Relaxed structures: Fm-3m TaN(100) on C2/m CuAl(001)

10 cells of TaN(100) on 4 of CuAl(001), with [011] along [110]; the film is strained by +4.0% and −3.2% in the plane and +0.2% along its normal. The learned potential PET-MAD placed the film on the substrate, for up to three pairs of terminations. DFT then relaxed up to 6 Å on each side of the interface, with the rest of the substrate held and the rest of the film rigid, and the same atoms of each slab alone.

The interface (60 Al, 60 Cu, 60 N and 60 Ta atoms), relaxed in r2SCAN+rVV10:
240
Lattice="-2.0311 5.966 0 -14.2176 -5.966 0 0 0 43.2" pbc="T T F"
Cu -14.225 -5.676 7.365
Al -12.193 -4.28 7.359
Cu -12.194 0.29 7.365
Cu -8.132 0.29 7.365
Cu -4.069 0.29 7.365
Al -10.162 1.685 7.359
Al -6.1 1.685 7.359
Al -2.038 1.686 7.359
Al -14.223 -1.084 7.505
Al -10.161 -1.084 7.505
Al -6.099 -1.084 7.505
Al -4.068 4.882 7.505
Cu -14.222 -3.472 8.51
Cu -10.16 -3.472 8.51
Cu -8.129 2.494 8.51
Cu -4.067 2.494 8.51
Cu -12.191 -1.928 8.556
Cu -8.129 -1.928 8.556
Cu -6.098 4.038 8.556
Cu -2.036 4.038 8.556
Al -14.218 -5.78 9.852
Al -12.187 0.186 9.852
Al -8.125 0.186 9.852
Al -4.062 0.186 9.852
Al -12.188 -3.759 10.097
Al -10.157 2.207 10.097
Al -6.095 2.207 10.097
Al -2.032 2.207 10.097
Al -14.222 -1.786 10.343
Al -10.159 -1.786 10.343
Al -6.097 -1.786 10.343
Al -4.066 4.18 10.343
Cu -14.219 -4.033 11.591
Cu -10.157 -4.033 11.591
Cu -14.219 0.324 11.558
Cu -10.157 0.324 11.558
Cu -6.095 0.324 11.558
Cu -2.033 0.324 11.558
Cu -8.126 1.933 11.591
Cu -4.064 1.933 11.591
Al -12.187 -0.395 12.847
Al -8.124 -0.395 12.847
Al -4.062 -0.394 12.847
Al -2.031 5.571 12.847
Al -12.187 -3.282 12.899
Al -8.124 -3.282 12.899
Cu -14.218 -1.838 12.873
Cu -10.155 -1.838 12.873
Cu -6.093 -1.838 12.873
Al -6.093 2.684 12.899
Al -2.031 2.684 12.899
Cu -4.062 4.128 12.873
Cu -14.218 -3.979 14.218
Cu -10.155 -3.979 14.218
Cu -14.218 0.349 14.151
Cu -10.155 0.349 14.151
Cu -6.093 0.349 14.151
Cu -2.031 0.349 14.151
Cu -8.124 1.987 14.218
Cu -4.062 1.987 14.218
Al -14.218 -1.897 15.462
Al -10.155 -1.897 15.462
Al -6.093 -1.897 15.462
Al -4.062 4.069 15.462
Al -14.218 -5.853 15.678
Al -12.187 0.113 15.678
Al -8.124 0.113 15.678
Al -4.062 0.113 15.678
Al -12.186 -3.843 15.893
Al -10.155 2.123 15.893
Al -6.093 2.123 15.893
Al -2.031 2.123 15.893
Cu -12.186 -1.762 17.137
Cu -8.124 -1.762 17.137
Cu -6.093 4.204 17.137
Cu -2.031 4.204 17.137
Cu -14.218 -0.124 17.205
Cu -10.155 -0.124 17.205
Cu -6.093 -0.124 17.205
Cu -2.031 -0.124 17.205
Cu -10.181 2.038 18.371
Cu -2.017 2.09 18.449
Al -4.059 3.498 18.433
Al -14.192 -5.294 18.482
Cu -12.168 -3.877 18.531
Al -6.095 -2.454 18.474
Al -14.189 -2.417 18.516
Al -10.168 -2.438 18.543
Al -8.127 0.528 18.544
Al -4.064 0.639 18.503
Cu -6.104 2.042 18.48
Al -12.182 0.605 18.559
Cu -2.018 -0.055 19.691
Cu -2.014 4.301 19.717
Cu -8.13 -1.781 19.829
Cu -6.071 -0.152 19.8
Cu -6.076 4.23 19.75
Cu -12.193 -1.724 19.921
Cu -10.182 -0.174 19.887
Cu -14.21 -0.033 19.852
Al -9.332 1.959 20.603
Al -2.086 2.028 21.017
Al -6.051 1.89 21.078
Al -12.224 -4.008 21.239
Al -4.013 4.137 21.216
Al -14.292 -1.807 21.427
Al -0.077 0.148 21.44
Al -5.979 -1.822 21.501
Al -3.982 0.032 21.506
Al -10.268 -1.838 21.668
Al -8.018 -0.152 21.724
Al -12.254 0.162 21.683
Cu -8.138 -2.625 22.307
Cu -4.018 2.169 22.5
Cu -5.927 3.763 22.55
Cu -10.118 0.748 22.578
Cu -14.471 -3.814 22.73
Cu -2.14 3.951 22.68
Cu -12.382 -2.206 22.792
Cu -7.915 2.097 22.805
Ta -10.198 -3.717 23.895
N -13.176 0.409 24.571
N -1.945 4.863 24.611
Ta -14.188 -1.721 24.713
Ta -11.324 -0.674 24.693
N -0.815 2.091 24.748
Ta -13.133 -5.006 24.757
N -12.069 -2.949 24.752
Ta -7.448 -2.42 24.806
N -9.493 -1.842 24.807
N -6.491 -0.383 24.758
Ta -8.501 0.187 24.816
Ta -5.561 1.812 24.759
Ta -4.711 -1.444 24.887
Ta -1.692 -0.034 24.87
N -3.734 0.619 24.888
N -10.516 1.415 24.892
N -7.634 2.406 24.858
Ta -2.904 2.684 24.883
N -4.672 3.894 24.95
Ta -13.274 0.063 26.716
Ta -12.197 -2.779 26.773
Ta -1.8 5.09 26.836
N -13.086 -4.743 26.943
N -14.175 -2.017 26.94
Ta -9.367 -1.617 26.912
Ta -10.504 1.151 26.941
Ta -0.949 1.816 26.892
N -10.325 -3.756 27.031
N -7.568 -2.776 26.983
N -4.512 -1.116 27.015
N -11.36 -0.837 26.983
Ta -6.623 -0.613 26.97
N -1.825 -0.29 27.006
N -8.428 0.585 26.951
Ta -3.623 0.891 27.008
N -5.721 1.42 26.963
Ta -7.512 2.645 27.003
N -2.675 3.133 26.989
Ta -4.804 3.571 27.025
N -12.182 -2.724 29.037
N -13.286 0.135 28.952
N -0.793 2.161 29.047
N -9.497 -1.883 29.074
N -6.451 -0.259 29.138
Ta -8.572 0.204 29.131
N -3.784 0.538 29.139
N -10.333 1.468 29.11
N -7.684 2.218 29.118
N -4.597 4.045 29.144
N -1.855 4.969 29.054
Ta -13.125 -4.781 29.242
Ta -10.362 -3.874 29.208
Ta -7.406 -2.461 29.193
Ta -4.678 -1.528 29.152
Ta -11.276 -0.632 29.237
Ta -1.692 0.041 29.209
Ta -5.577 1.729 29.183
Ta -2.838 2.813 29.166
Ta -14.12 -1.822 29.257
Ta -12.301 -3.051 31.242
Ta -9.457 -1.858 31.242
Ta -6.614 -0.665 31.242
Ta -13.316 -0.068 31.242
Ta -3.77 0.528 31.242
Ta -10.473 1.125 31.242
Ta -0.927 1.722 31.242
Ta -7.629 2.318 31.242
Ta -4.786 3.512 31.242
Ta -1.942 4.705 31.242
N -13.226 -5.163 31.408
N -10.383 -3.97 31.408
N -7.539 -2.777 31.408
N -14.242 -2.18 31.408
N -4.696 -1.583 31.408
N -11.398 -0.987 31.408
N -1.852 -0.39 31.408
N -8.555 0.206 31.408
N -5.711 1.4 31.408
N -2.868 2.593 31.408
N -12.248 -2.899 33.434
N -9.404 -1.706 33.434
N -6.56 -0.513 33.434
N -13.263 0.084 33.434
N -3.717 0.68 33.434
N -10.419 1.277 33.434
N -0.873 1.873 33.434
N -7.576 2.47 33.434
N -4.732 3.663 33.434
N -1.889 4.856 33.434
Ta -13.159 -4.992 33.664
Ta -10.316 -3.799 33.664
Ta -7.472 -2.606 33.664
Ta -14.175 -2.009 33.664
Ta -4.629 -1.413 33.664
Ta -11.331 -0.816 33.664
Ta -1.785 -0.22 33.664
Ta -8.488 0.377 33.664
Ta -5.644 1.57 33.664
Ta -2.801 2.763 33.664
Ta -12.297 -3.101 35.583
Ta -9.454 -1.907 35.583
Ta -6.61 -0.714 35.583
Ta -13.313 -0.118 35.583
Ta -3.767 0.479 35.583
Ta -10.469 1.076 35.583
Ta -0.923 1.672 35.583
Ta -7.626 2.269 35.583
Ta -4.782 3.462 35.583
Ta -1.939 4.655 35.583
N -13.208 -5.182 35.937
N -10.365 -3.989 35.937
N -7.521 -2.796 35.937
N -14.224 -2.199 35.937
N -4.677 -1.603 35.937
N -11.38 -1.006 35.937
N -1.834 -0.409 35.937
N -8.537 0.187 35.937
N -5.693 1.381 35.937
N -2.849 2.574 35.937

The strained slab of Fm-3m TaN(100) alone (60 N and 60 Ta atoms), relaxed in r2SCAN+rVV10:
120
Lattice="-2.0311 5.966 0 -14.2176 -5.966 0 0 0 25.6" pbc="T T F"
N -9.402 -1.45 6.876
N -0.864 2.197 6.929
N -10.42 1.553 7.05
N -12.236 -2.553 7.125
N -6.555 -0.352 7.069
N -3.72 0.982 7.166
N -7.569 2.704 7.247
N -1.866 5.19 7.181
N -13.302 0.29 7.294
N -4.764 3.837 7.26
Ta -10.241 -3.332 7.442
Ta -7.49 -2.361 7.44
Ta -8.562 0.446 7.438
Ta -13.149 -4.613 7.487
Ta -14.242 -1.844 7.465
Ta -4.553 -1.108 7.521
Ta -11.289 -0.506 7.458
Ta -1.699 0.269 7.48
Ta -5.733 1.656 7.498
Ta -2.782 3.087 7.495
Ta -9.423 -1.481 9.35
Ta -12.298 -2.826 9.412
Ta -6.525 -0.179 9.412
Ta -13.23 0.477 9.448
Ta -3.788 0.711 9.437
Ta -10.439 1.481 9.373
Ta -0.853 2.151 9.391
Ta -7.644 2.505 9.44
Ta -2.015 4.925 9.431
N -7.452 -2.336 9.548
Ta -4.675 3.992 9.463
N -13.231 -4.911 9.61
N -10.285 -3.5 9.611
N -14.151 -1.689 9.57
N -4.725 -1.367 9.623
N -11.39 -0.643 9.569
N -1.768 0.096 9.616
N -8.541 0.514 9.615
N -5.586 1.916 9.612
N -2.881 2.819 9.606
N -12.24 -2.647 11.628
N -9.4 -1.439 11.574
N -6.552 -0.223 11.623
N -13.251 0.37 11.646
N -3.726 0.915 11.646
N -10.413 1.552 11.611
N -0.854 2.177 11.598
N -7.592 2.706 11.636
N -1.889 5.098 11.644
N -4.713 3.958 11.662
Ta -13.175 -4.731 11.87
Ta -10.283 -3.472 11.891
Ta -7.459 -2.295 11.871
Ta -14.15 -1.705 11.86
Ta -4.643 -1.182 11.866
Ta -11.324 -0.529 11.874
Ta -1.747 0.12 11.871
Ta -8.494 0.631 11.883
Ta -5.623 1.882 11.871
Ta -2.81 2.999 11.862
Ta -12.371 -3.028 13.855
Ta -9.528 -1.835 13.855
Ta -6.684 -0.642 13.855
Ta -13.387 -0.045 13.855
Ta -3.841 0.551 13.855
Ta -10.543 1.148 13.855
Ta -0.997 1.745 13.855
Ta -7.7 2.341 13.855
Ta -4.856 3.534 13.855
Ta -2.013 4.728 13.855
N -13.297 -5.14 14.02
N -10.453 -3.947 14.02
N -7.61 -2.754 14.02
N -14.312 -2.157 14.02
N -4.766 -1.561 14.02
N -11.469 -0.964 14.02
N -1.923 -0.367 14.02
N -8.625 0.229 14.02
N -5.782 1.422 14.02
N -2.938 2.616 14.02
N -12.318 -2.877 16.046
N -9.475 -1.683 16.046
N -6.631 -0.49 16.046
N -13.334 0.106 16.046
N -3.788 0.703 16.046
N -10.49 1.3 16.046
N -0.944 1.896 16.046
N -7.647 2.493 16.046
N -4.803 3.686 16.046
N -1.96 4.879 16.046
Ta -13.23 -4.97 16.276
Ta -10.386 -3.776 16.276
Ta -7.543 -2.583 16.276
Ta -14.245 -1.987 16.276
Ta -4.699 -1.39 16.276
Ta -11.402 -0.793 16.276
Ta -1.856 -0.197 16.276
Ta -8.558 0.4 16.276
Ta -5.715 1.593 16.276
Ta -2.871 2.786 16.276
Ta -12.368 -3.078 18.195
Ta -9.524 -1.885 18.195
Ta -6.681 -0.691 18.195
Ta -13.383 -0.095 18.195
Ta -3.837 0.502 18.195
Ta -10.54 1.099 18.195
Ta -0.994 1.695 18.195
Ta -7.697 2.292 18.195
Ta -4.853 3.485 18.195
Ta -2.009 4.678 18.195
N -13.279 -5.159 18.549
N -10.435 -3.966 18.549
N -7.592 -2.773 18.549
N -14.294 -2.176 18.549
N -4.748 -1.58 18.549
N -11.451 -0.983 18.549
N -1.905 -0.386 18.549
N -8.607 0.21 18.549
N -5.764 1.403 18.549
N -2.92 2.597 18.549

The interface (60 Al, 60 Cu, 60 N and 60 Ta atoms), relaxed in r2SCAN+rVV10:
240
Lattice="-2.0311 5.966 0 -14.2176 -5.966 0 0 0 43.2" pbc="T T F"
Cu -14.218 -3.545 7.144
Cu -10.156 -3.545 7.144
Cu -8.125 2.421 7.144
Cu -4.063 2.421 7.144
Cu -12.191 -1.935 7.191
Cu -8.128 -1.935 7.191
Cu -6.097 4.031 7.191
Cu -2.035 4.031 7.191
Al -14.221 -5.785 8.27
Al -12.188 -3.955 8.342
Al -12.19 0.181 8.27
Al -8.127 0.181 8.27
Al -4.065 0.181 8.27
Al -10.157 2.011 8.342
Al -6.095 2.011 8.342
Al -2.033 2.011 8.342
Al -14.224 -1.706 8.68
Al -10.162 -1.706 8.68
Al -6.099 -1.706 8.68
Al -4.068 4.26 8.68
Cu -14.22 -4.007 10.007
Cu -10.158 -4.007 10.007
Cu -14.219 0.346 10.01
Cu -10.157 0.346 10.01
Cu -6.095 0.346 10.01
Cu -2.033 0.346 10.01
Cu -8.127 1.959 10.007
Cu -4.065 1.959 10.007
Al -12.187 -0.408 11.23
Al -8.125 -0.408 11.23
Al -4.063 -0.408 11.23
Al -2.031 5.558 11.23
Al -12.188 -3.262 11.283
Al -8.125 -3.262 11.283
Cu -14.221 -1.835 11.273
Cu -10.158 -1.835 11.273
Cu -6.096 -1.835 11.273
Al -6.094 2.704 11.283
Al -2.032 2.704 11.283
Cu -4.065 4.131 11.273
Cu -14.218 0.349 12.537
Cu -10.155 0.349 12.537
Cu -6.093 0.349 12.537
Cu -2.031 0.349 12.537
Cu -14.218 -3.979 12.605
Cu -10.155 -3.979 12.605
Cu -8.124 1.987 12.605
Cu -4.062 1.987 12.605
Al -14.218 -1.897 13.849
Al -10.155 -1.897 13.849
Al -6.093 -1.897 13.849
Al -4.062 4.069 13.849
Al -14.218 -5.853 14.065
Al -12.187 0.113 14.065
Al -8.124 0.113 14.065
Al -4.062 0.113 14.065
Al -12.186 -3.843 14.28
Al -10.155 2.123 14.28
Al -6.093 2.123 14.28
Al -2.031 2.123 14.28
Cu -12.186 -1.762 15.524
Cu -8.124 -1.762 15.524
Cu -6.093 4.204 15.524
Cu -2.031 4.204 15.524
Cu -14.218 -0.124 15.592
Cu -10.155 -0.124 15.592
Cu -6.093 -0.124 15.592
Cu -2.031 -0.124 15.592
Al -14.218 -2.458 16.844
Al -10.155 -2.458 16.844
Al -6.093 -2.458 16.844
Al -4.062 3.508 16.844
Al -14.218 -5.346 16.895
Cu -12.187 -3.902 16.869
Al -12.187 0.62 16.895
Al -8.124 0.62 16.895
Al -4.062 0.62 16.895
Cu -10.155 2.064 16.869
Cu -6.093 2.064 16.869
Cu -2.031 2.064 16.869
Cu -8.128 -1.718 18.141
Cu -2.045 4.28 18.117
Cu -12.182 -1.719 18.195
Cu -14.218 -0.094 18.224
Cu -10.15 -0.099 18.216
Cu -6.092 -0.098 18.196
Cu -2.035 -0.07 18.221
Cu -6.083 4.227 18.17
Al -12.187 -3.974 19.411
Al -6.101 1.978 19.438
Al -10.154 1.971 19.475
Al -2.048 2.04 19.475
Al -14.267 -2.01 19.64
Al -6.108 -1.994 19.637
Al -10.135 -1.991 19.689
Al -4.075 0.075 19.835
Al -4.009 4.067 19.752
Al -14.183 -5.919 19.916
Al -8.107 0.019 19.92
Al -12.205 0.045 19.96
Cu -14.29 -3.822 21.146
Cu -12.181 -2.233 21.109
Cu -6.061 3.735 21.122
Cu -8.106 -2.231 21.234
Cu -8.142 2.133 21.168
Cu -4.09 2.151 21.181
Cu -10.062 -3.851 21.264
Cu -2.102 3.663 21.499
Al -12.198 -4.506 22.266
Al -6.035 -1.474 22.33
Al -14.182 -1.406 22.288
Cu -4.104 -0.054 22.279
Al -10.175 -1.577 22.432
Cu -8.095 -0.046 22.445
Cu -0.073 0.014 22.4
Al -6.115 1.407 22.357
Cu -12.129 -0.065 22.533
Al -2.186 1.37 22.565
Al -10.038 1.563 22.696
Al -4.134 4.512 22.689
Ta -1.767 3.659 24.241
N -2.716 1.691 24.627
N -9.668 1.907 24.666
N -3.826 4.272 24.654
Ta -4.81 2.105 24.825
Ta -13.269 -1.283 24.912
Ta -3.786 -0.577 24.867
Ta -10.572 -0.296 24.897
Ta -0.905 0.501 24.922
Ta -7.599 1.261 24.898
N -14.252 -3.386 25.04
Ta -9.455 -2.929 24.998
Ta -6.735 -1.978 24.967
N -6.653 3.349 24.959
Ta -12.377 -4.53 25.076
N -8.529 -0.888 25.052
N -15.264 -0.539 25.073
N -5.807 0.091 25.075
N -12.406 0.851 25.078
N -11.477 -2.3 25.163
Ta -2.896 1.326 26.806
Ta -3.873 4.438 26.833
Ta -9.506 2.125 26.912
Ta -6.809 3.073 27.035
N -9.535 -3.224 27.145
N -6.538 -1.67 27.147
N -13.409 -1.501 27.134
N -10.399 0.129 27.089
Ta -5.613 0.42 27.094
N -7.67 0.992 27.129
N -4.732 2.475 27.076
N -1.965 3.456 27.138
N -12.238 -4.083 27.18
Ta -14.333 -3.578 27.164
Ta -8.621 -1.09 27.195
N -3.805 -0.74 27.156
Ta -15.194 -0.333 27.161
N -0.999 0.389 27.179
Ta -12.491 0.646 27.208
Ta -11.324 -2.021 27.281
N -2.912 1.367 29.057
N -9.605 1.944 29.168
N -6.66 3.443 29.212
N -3.829 4.458 29.153
Ta -12.402 -4.504 29.293
N -14.163 -3.225 29.303
Ta -9.415 -2.899 29.341
N -11.565 -2.568 29.329
Ta -6.688 -1.95 29.325
N -15.369 -0.717 29.277
N -8.392 -0.642 29.312
Ta -10.475 -0.094 29.332
N -5.701 0.208 29.272
N -12.29 1.1 29.323
Ta -13.238 -1.196 29.356
Ta -3.695 -0.56 29.399
Ta -0.893 0.586 29.39
Ta -7.551 1.332 29.37
Ta -4.787 2.414 29.394
Ta -2.03 3.291 29.354
Ta -14.283 -3.527 31.404
Ta -11.439 -2.334 31.404
Ta -8.596 -1.141 31.404
Ta -15.298 -0.544 31.404
Ta -5.752 0.053 31.404
Ta -12.455 0.649 31.404
Ta -2.909 1.246 31.404
Ta -9.611 1.842 31.404
Ta -6.768 3.035 31.404
Ta -3.924 4.229 31.404
N -12.365 -4.446 31.57
N -9.521 -3.253 31.57
N -6.678 -2.059 31.57
N -13.38 -1.463 31.57
N -3.834 -0.866 31.57
N -10.537 -0.27 31.57
N -0.991 0.327 31.57
N -7.693 0.924 31.57
N -4.85 2.117 31.57
N -2.006 3.31 31.57
N -14.23 -3.376 33.596
N -11.386 -2.182 33.596
N -8.543 -0.989 33.596
N -15.245 -0.393 33.596
N -5.699 0.204 33.596
N -12.402 0.801 33.596
N -2.856 1.397 33.596
N -9.558 1.994 33.596
N -6.715 3.187 33.596
N -3.871 4.38 33.596
Ta -12.298 -4.275 33.826
Ta -9.454 -3.082 33.826
Ta -6.611 -1.889 33.826
Ta -13.313 -1.292 33.826
Ta -3.767 -0.696 33.826
Ta -10.47 -0.099 33.826
Ta -0.924 0.498 33.826
Ta -7.626 1.094 33.826
Ta -4.783 2.287 33.826
Ta -1.939 3.481 33.826
Ta -14.279 -3.577 35.745
Ta -11.436 -2.383 35.745
Ta -8.592 -1.19 35.745
Ta -15.295 -0.594 35.745
Ta -5.749 0.003 35.745
Ta -12.451 0.6 35.745
Ta -2.905 1.196 35.745
Ta -9.608 1.793 35.745
Ta -6.764 2.986 35.745
Ta -3.921 4.179 35.745
N -12.347 -4.465 36.099
N -9.503 -3.272 36.099
N -6.66 -2.079 36.099
N -13.362 -1.482 36.099
N -3.816 -0.885 36.099
N -10.519 -0.289 36.099
N -0.973 0.308 36.099
N -7.675 0.904 36.099
N -4.832 2.098 36.099
N -1.988 3.291 36.099

The interface (60 Al, 60 Cu, 60 N and 60 Ta atoms), relaxed in r2SCAN+rVV10:
240
Lattice="-2.0311 5.966 0 -14.2176 -5.966 0 0 0 43.2" pbc="T T F"
Al -14.22 -5.921 7.306
Al -12.192 -3.676 7.315
Al -12.189 0.045 7.306
Al -8.127 0.045 7.306
Al -4.065 0.045 7.306
Al -10.161 2.29 7.315
Al -6.099 2.29 7.315
Al -2.037 2.29 7.315
Al -14.224 -1.829 7.67
Al -10.162 -1.829 7.67
Al -6.1 -1.829 7.67
Al -4.069 4.137 7.67
Cu -14.221 -4.003 8.906
Cu -10.158 -4.003 8.906
Cu -14.219 0.354 8.87
Cu -10.157 0.354 8.87
Cu -6.095 0.354 8.87
Cu -2.033 0.354 8.87
Cu -8.127 1.963 8.906
Cu -4.065 1.963 8.906
Al -12.189 -3.258 10.216
Al -8.127 -3.258 10.216
Cu -14.222 -1.816 10.246
Cu -10.16 -1.816 10.246
Cu -6.097 -1.816 10.246
Al -12.188 -0.382 10.18
Al -8.126 -0.382 10.18
Al -4.064 -0.382 10.18
Al -6.096 2.708 10.216
Al -2.033 2.708 10.216
Cu -4.066 4.15 10.246
Al -2.033 5.584 10.18
Cu -14.22 -3.987 11.529
Cu -10.158 -3.987 11.529
Cu -14.22 0.366 11.506
Cu -10.157 0.366 11.506
Cu -6.095 0.366 11.506
Cu -2.033 0.366 11.506
Cu -8.126 1.979 11.529
Cu -4.064 1.979 11.529
Al -14.218 -1.897 12.777
Al -10.155 -1.897 12.777
Al -6.093 -1.897 12.777
Al -4.062 4.069 12.777
Al -14.218 -5.853 12.992
Al -12.187 0.113 12.992
Al -8.124 0.113 12.992
Al -4.062 0.113 12.992
Al -12.186 -3.843 13.208
Al -10.155 2.123 13.208
Al -6.093 2.123 13.208
Al -2.031 2.123 13.208
Cu -12.186 -1.762 14.452
Cu -8.124 -1.762 14.452
Cu -14.218 -0.124 14.519
Cu -10.155 -0.124 14.519
Cu -6.093 -0.124 14.519
Cu -2.031 -0.124 14.519
Cu -6.093 4.204 14.452
Cu -2.031 4.204 14.452
Al -14.218 -5.346 15.823
Cu -12.187 -3.902 15.797
Al -14.218 -2.458 15.771
Al -10.155 -2.458 15.771
Al -6.093 -2.458 15.771
Al -12.187 0.62 15.823
Al -8.124 0.62 15.823
Al -4.062 0.62 15.823
Cu -10.155 2.064 15.797
Cu -6.093 2.064 15.797
Cu -2.031 2.064 15.797
Al -4.062 3.508 15.771
Cu -12.186 -1.714 17.075
Cu -8.124 -1.714 17.075
Cu -14.218 -0.077 17.143
Cu -10.155 -0.077 17.143
Cu -6.093 -0.077 17.143
Cu -2.031 -0.077 17.143
Cu -6.093 4.252 17.075
Cu -2.031 4.252 17.075
Al -12.189 -3.969 18.386
Al -10.185 1.976 18.405
Al -6.091 1.989 18.359
Al -2.023 1.993 18.398
Al -14.235 -1.952 18.611
Al -6.108 -1.966 18.579
Al -10.163 -1.921 18.644
Al -4.018 4.036 18.625
Al -16.217 0.011 18.84
Al -8.113 0.057 18.803
Al -4.074 0.085 18.767
Al -12.215 0.072 18.872
Cu -14.213 -3.878 19.967
Cu -8.134 -2.183 20.047
Cu -4.062 2.142 20.04
Cu -6.078 3.809 19.966
Cu -10.145 -3.798 20.134
Cu -12.205 -2.169 20.068
Cu -8.162 2.12 20.056
Cu -2.013 3.728 20.191
Cu -4.066 -0.026 21.313
Al -6.109 1.369 21.277
Al -6.076 -1.461 21.391
Cu -8.133 -0.067 21.38
Al -12.146 -4.588 21.463
Al -14.245 -1.4 21.505
Cu -16.232 -0.041 21.46
Cu -12.187 -0.007 21.516
Al -10.161 1.397 21.541
Al -2.065 1.369 21.499
Al -4.027 4.532 21.559
Al -10.157 -1.419 21.664
Cu -14.219 -3.701 22.34
Cu -6.097 3.669 22.403
Cu -12.226 -2.338 22.505
Cu -8.057 -2.306 22.535
Cu -4.122 2.188 22.547
Cu -8.052 2.176 22.574
Cu -10.158 -3.714 22.769
Cu -2.014 3.627 22.818
N -4.949 2.103 24.549
N -7.909 1.101 24.572
N -1.176 0.32 24.686
Ta -4.244 4.091 24.675
N -6.753 -1.665 24.84
Ta -8.838 -0.977 24.842
Ta -5.966 0.34 24.84
Ta -2.868 1.405 24.82
Ta -9.724 2.243 24.815
Ta -6.918 3.197 24.808
Ta -14.428 -3.558 24.873
Ta -11.444 -1.971 24.929
N -13.549 -1.364 24.943
N -3.962 -0.627 24.881
Ta -15.507 -0.318 24.864
N -10.655 0.098 24.851
N -2.135 3.537 24.865
N -12.465 -4.331 24.969
N -9.681 -3.073 25.016
Ta -12.68 0.619 24.96
Ta -7.751 1.346 26.788
Ta -5.003 2.39 26.774
Ta -1.081 0.592 26.875
N -14.345 -3.232 27.038
N -11.682 -2.392 27.037
Ta -6.936 -1.9 26.961
Ta -3.943 -0.736 26.968
N -15.52 -0.595 27.005
N -8.626 -0.612 27.002
N -5.875 0.264 26.984
N -12.477 1.097 27.037
N -3.157 1.302 27.027
Ta -2.202 3.316 27.026
N -4.027 4.462 27
Ta -12.549 -4.447 27.118
Ta -13.442 -1.163 27.078
Ta -10.715 -0.15 27.056
N -9.783 1.958 27.059
N -6.934 3.365 27.121
Ta -9.56 -2.825 27.159
N -4.991 2.343 28.996
N -6.692 -1.572 29.103
N -3.913 -0.502 29.141
N -1.213 0.296 29.081
N -7.794 1.316 29.061
N -12.364 -4.021 29.235
Ta -14.487 -3.611 29.208
N -9.806 -3.379 29.223
Ta -11.49 -2.027 29.237
N -13.623 -1.627 29.193
Ta -15.376 -0.308 29.243
N -10.529 0.303 29.201
Ta -12.647 0.641 29.196
N -2.035 3.643 29.166
Ta -8.69 -0.783 29.258
Ta -5.879 0.434 29.331
Ta -2.991 1.536 29.276
Ta -9.702 2.301 29.26
Ta -6.855 3.413 29.32
Ta -4.096 4.295 29.257
Ta -12.53 -4.387 31.301
Ta -9.686 -3.194 31.301
Ta -6.843 -2.001 31.301
Ta -13.545 -1.404 31.301
Ta -3.999 -0.808 31.301
Ta -10.702 -0.211 31.301
Ta -1.156 0.386 31.301
Ta -7.858 0.982 31.301
Ta -5.015 2.175 31.301
Ta -2.171 3.369 31.301
N -14.471 -3.516 31.466
N -11.627 -2.323 31.466
N -8.784 -1.13 31.466
N -15.486 -0.533 31.466
N -5.94 0.063 31.466
N -12.643 0.66 31.466
N -3.097 1.257 31.466
N -9.799 1.853 31.466
N -6.956 3.046 31.466
N -4.112 4.24 31.466
N -12.476 -4.236 33.492
N -9.633 -3.042 33.492
N -6.789 -1.849 33.492
N -13.492 -1.253 33.492
N -3.946 -0.656 33.492
N -10.648 -0.059 33.492
N -1.102 0.537 33.492
N -7.805 1.134 33.492
N -4.961 2.327 33.492
N -2.118 3.52 33.492
Ta -14.404 -3.346 33.722
Ta -11.56 -2.152 33.722
Ta -8.717 -0.959 33.722
Ta -15.419 -0.363 33.722
Ta -5.873 0.234 33.722
Ta -12.576 0.831 33.722
Ta -3.03 1.427 33.722
Ta -9.732 2.024 33.722
Ta -6.889 3.217 33.722
Ta -4.045 4.41 33.722
Ta -12.526 -4.437 35.641
Ta -9.683 -3.244 35.641
Ta -6.839 -2.05 35.641
Ta -13.542 -1.454 35.641
Ta -3.996 -0.857 35.641
Ta -10.698 -0.261 35.641
Ta -1.152 0.336 35.641
Ta -7.855 0.933 35.641
Ta -5.011 2.126 35.641
Ta -2.168 3.319 35.641
N -14.453 -3.535 35.995
N -11.609 -2.342 35.995
N -8.765 -1.149 35.995
N -15.468 -0.552 35.995
N -5.922 0.044 35.995
N -12.624 0.641 35.995
N -3.078 1.237 35.995
N -9.781 1.834 35.995
N -6.938 3.027 35.995
N -4.094 4.221 35.995
